Relaxed crystal structures

NaCdAlF6 (Pnma), relaxed in r2SCAN:
{"group": "Pnma", "cell": {"a": 12.444, "b": 3.643, "c": 9.906}, "sites": [["Na", "4c", 0.086, 0.25, 0.175], ["Cd", "4c", 0.3799, 0.25, -0.0019], ["Al", "4c", 0.1638, 0.25, 0.8182], ["F", "4c", 0.0252, 0.25, 0.8529], ["F", "4c", 0.0415, 0.25, 0.4003], ["F", "4c", 0.1436, 0.25, 0.6366], ["F", "4c", 0.1988, 0.25, 0.9949], ["F", "4c", 0.3081, 0.25, 0.7847], ["F", "4c", 0.334, 0.25, 0.3114]]}
